Relaxed structures from a DFT study of the Ni adatom on Si-terminated MnP-type NiSi(011)

They can include metastable forms and reference structures, such as a clean host or a free molecule. Learned potentials proposed many of the starting structures, and made any amorphous part.

A slab (Ni49Si56), relaxed in r2SCAN with the first 40 atoms held:
105
Lattice="10.2218 -6.4968 0 10.2218 6.4968 0 0 0 24" pbc="T T F"
Si 11.136 -5.131 6.5
Si 6.753 -1.883 6.5
Si 11.863 -1.883 6.5
Si 16.974 -1.883 6.5
Si 6.025 1.366 6.5
Si 11.136 1.366 6.5
Si 16.246 1.366 6.5
Si 11.864 4.614 6.5
Si 9.308 -3.475 7.456
Si 14.419 -3.475 7.456
Si 3.469 -0.227 7.456
Si 8.58 -0.227 7.456
Si 13.691 -0.227 7.456
Si 18.802 -0.227 7.456
Si 9.308 3.022 7.456
Si 14.419 3.022 7.456
Ni 7.627 -4.775 8.236
Ni 12.738 -4.775 8.236
Ni 5.15 -1.527 8.236
Ni 10.261 -1.527 8.236
Ni 15.372 -1.527 8.236
Ni 7.627 1.722 8.236
Ni 12.738 1.722 8.236
Ni 10.261 4.97 8.236
Ni 10.183 -5.358 8.587
Ni 7.706 -2.11 8.587
Ni 12.816 -2.11 8.587
Ni 5.072 1.138 8.587
Ni 10.183 1.138 8.587
Ni 15.293 1.138 8.587
Ni 7.706 4.387 8.587
Ni 12.816 4.387 8.587
Si 6.025 -3.41 9.367
Si 11.136 -3.41 9.367
Si 1.642 -0.162 9.367
Si 6.753 -0.162 9.367
Si 11.863 -0.162 9.367
Si 16.974 -0.162 9.367
Si 6.025 3.087 9.367
Si 11.136 3.087 9.367
Si 8.596 -5.089 10.344
Si 4.191 -1.827 10.338
Si 9.288 -1.825 10.33
Si 14.406 -1.843 10.336
Si 13.695 1.426 10.318
Si 3.484 1.45 10.341
Si 8.577 1.415 10.35
Si 9.32 4.686 10.356
Ni 7.61 -3.146 11.101
Ni 15.38 0.11 11.059
Ni 12.737 3.337 11.123
Ni 10.265 -6.39 11.228
Ni 12.754 -3.116 11.226
Ni 5.14 0.106 11.15
Ni 10.24 0.096 11.167
Ni 7.651 3.36 11.16
Ni 10.184 -3.725 11.412
Ni 2.598 -0.499 11.419
Ni 17.932 -0.478 11.435
Ni 12.819 -0.439 11.386
Ni 10.181 2.755 11.429
Ni 7.711 -0.466 11.471
Ni 5.065 2.788 11.458
Ni 15.267 2.789 11.453
Si 11.933 -5.032 12.193
Si 6.047 -1.781 12.23
Si 11.105 -1.781 12.183
Si 16.262 -1.78 12.188
Si 6.726 1.474 12.213
Si 11.825 1.453 12.241
Si 16.915 1.459 12.203
Si 11.186 4.666 12.274
Si 8.563 -3.545 13.191
Si 14.484 -0.192 13.161
Si 19.484 -0.406 13.284
Si 4.114 -0.32 13.279
Si 8.668 2.91 13.294
Si 13.685 2.979 13.282
Si 9.357 -0.378 13.393
Si 13.585 -3.579 13.513
Ni 10.222 -4.951 13.644
Ni 12.835 -1.519 13.569
Ni 17.785 -1.658 13.947
Ni 5.161 1.619 13.935
Ni 7.595 -1.628 13.977
Ni 15.393 1.672 14.009
Ni 10.317 1.559 14.059
Ni 12.664 4.885 14.075
Ni 10.257 -2.401 14.203
Ni 5.102 -2.251 14.211
Ni 15.312 -2.246 14.157
Ni 2.523 0.994 14.237
Ni 7.681 0.961 14.174
Ni 12.801 1.013 14.206
Ni 17.865 0.972 14.154
Ni 10.21 4.262 14.302
Si 5.976 -0.304 14.927
Si 6.776 2.914 14.898
Si 6.811 -3.553 14.96
Si 11.367 -0.59 14.972
Si 16.179 -0.313 14.973
Si 11.899 2.928 14.985
Si 0.81 -0.218 15.111
Ni 12.381 -2.75 15.447
Si 11.045 -4.413 15.629
